Relaxed surfaces of Ge4SiS6 (Cc)

Miller indices refer to the conventional cell with roughly a = 14.7 Å, b = 6.7 Å, c = 12.5 Å, beta = 110.2°. A slab's termination, or an adsorbate's site, needn't be the most stable one. Unless it was free, the lattice is the bulk crystal's, which may come from another functional.

A (100) slab (16 Ge, 24 S and 4 Si atoms), relaxed in r2SCAN+rVV10 with the first 18 atoms held:
44
Lattice="6.5847 0 0 0 12.2983 0 0 0 24.674" pbc="T T F"
Si 1.757 4.519 10.123
Si 4.827 10.668 10.123
S 0.021 5.759 10.26
S 6.564 11.908 10.26
S 3.295 5.74 10.984
S 3.29 11.89 10.984
S 1.664 2.736 11.24
S 4.921 8.885 11.24
Ge 5.134 4.103 11.297
Ge 1.451 10.253 11.297
S 4.918 1.761 13.377
S 1.666 7.91 13.377
Ge 0.829 5.815 13.659
Ge 5.756 11.965 13.659
Ge 2.941 2.517 14.204
Ge 3.644 8.666 14.204
S 1.515 0.426 14.445
S 5.069 6.575 14.445
S 5.051 5.386 6.804
S 1.533 11.536 6.804
Ge 4.121 3.35 7.21
Ge 2.464 9.499 7.21
Ge 6.262 0.029 7.794
Ge 0.323 6.178 7.794
S 1.796 4.11 8.036
S 4.789 10.259 8.036
Ge 2.671 1.461 9.443
S 4.793 2.678 9.412
Ge 3.914 7.61 9.443
S 1.792 8.827 9.412
S 1.512 5.125 15.827
S 5.073 11.274 15.827
Ge 5.939 3.933 15.869
Ge 0.646 10.082 15.869
Si 1.545 0.819 16.556
Si 5.04 6.969 16.556
S 3.3 2.027 16.726
S 3.285 8.176 16.726
S 0.013 2.076 17.395
S 6.572 8.225 17.395
Ge 4.815 0.411 17.703
S 5.038 5.214 17.692
Ge 1.77 6.56 17.703
S 1.547 11.363 17.692

A (201) slab (24 Ge, 36 S and 6 Si atoms), relaxed in r2SCAN+rVV10 with the first 36 atoms held:
66
Lattice="6.5847 0 0 -3.2924 16.0958 0 0 0 31.1936" pbc="T T F"
S -1.666 15.06 11.861
S -1.664 9.464 11.967
S 0.021 6.206 12.317
Ge 2.941 16.084 12.317
Si 1.757 5.015 12.686
S 4.799 3.04 12.787
S 3.295 6.479 12.988
Ge -0.829 13.253 12.955
Ge 2.672 1.933 13.291
S 1.515 14.263 13.373
Ge 5.134 5.103 13.929
S 1.666 9.423 14.316
S 1.664 3.826 14.423
S -0.021 0.568 14.772
Ge 3.644 10.447 14.772
Si 1.535 15.473 15.141
S -1.506 13.498 15.243
S 3.29 0.841 15.444
Ge 0.829 7.615 15.411
Ge 0.621 12.391 15.747
S -1.515 8.626 15.828
Ge -1.841 15.561 16.384
S 4.918 3.785 16.771
S 1.629 14.284 16.878
Ge 2.941 4.809 17.227
S 3.314 11.027 17.228
Si -1.535 9.835 17.597
S 1.506 7.86 17.698
Ge 5.756 1.978 17.866
S 0.003 11.299 17.899
Ge -0.621 6.753 18.202
S 1.515 2.988 18.283
Ge 1.841 9.923 18.839
S -1.626 14.243 19.226
S -1.629 8.646 19.333
S 3.271 5.389 19.683
S 1.757 10.439 6.928
Ge -0.213 11.318 7.518
Ge 2.658 8.583 7.893
S -1.543 9.362 8.545
S 5.063 4.412 9.284
Ge 0.298 5.596 9.884
S 0.098 11.881 9.954
S 1.897 8.666 10.185
Si -1.67 10.693 10.234
S 3.363 12.079 10.163
Ge 4.114 2.751 10.492
Ge 3.987 7.63 10.757
S 1.794 3.782 10.955
Ge 1.783 10.799 11.326
Ge 0.4 15.094 19.649
Si 1.534 4.202 20.051
S 5.062 2.191 20.155
Ge -2.301 12.297 20.171
S -0.007 5.663 20.368
Ge 0.666 1.183 20.573
S 1.901 13.231 20.87
Ge 4.751 4.286 21.264
S 1.576 3.024 21.787
S 0.033 15.713 22.185
S -1.755 12.469 22.523
Si 1.815 14.622 22.55
Ge 2.548 11.687 22.797
S -3.209 16.044 22.753
Ge -1.481 14.559 23.673
S 1.797 13.403 24.248

A (20-1) slab (16 Ge, 24 S and 4 Si atoms), relaxed in r2SCAN+rVV10 with the first 17 atoms held:
44
Lattice="6.5847 0 0 3.2924 11.7525 0 0 0 28.4329" pbc="T T F"
S 1.666 3.649 11.222
S 5.069 1.948 11.386
S 4.799 11.717 11.773
Ge 3.644 3.83 12.328
S 8.248 10.782 13.329
Si 5.05 1.134 13.369
Ge 5.756 6.89 13.675
Ge 1.841 0.144 14.124
S 3.314 2.097 14.161
Ge 7.206 4.084 14.488
S 4.918 8.797 14.584
S 8.1 7.096 14.749
S 6.588 1.685 14.758
S 5.078 5.113 15.136
Ge 2.941 8.979 15.691
S 1.629 4.178 16.691
Si 8.12 6.282 16.731
Ge 8.806 8.346 6.974
S 7.899 10.295 7.698
Ge 3.958 5.846 7.875
S 4.499 8.321 8.11
S 8.267 6.516 8.418
Ge 6.043 10.335 8.943
S 4.885 5.614 10.04
Si 4.672 7.698 10.204
Ge 0.786 1.749 10.313
Ge 7.871 6.696 10.812
S 6.45 8.739 10.763
Ge 9.239 10.71 11.181
S 3.14 8.227 11.54
Ge 3.839 0.382 17.052
Ge 4.774 5.317 17.523
S 3.268 7.26 17.495
Ge 5.797 9.25 17.884
S 4.803 2.206 18.022
S 1.499 0.333 18.054
S 6.599 6.844 18.114
S 7.929 10.306 18.317
Ge 6.772 2.206 19.172
S 4.997 9.248 20.106
Si 4.944 11.352 20.114
Ge 8.035 10.478 20.76
S 6.45 0.465 20.916
S 3.235 0.469 21.147
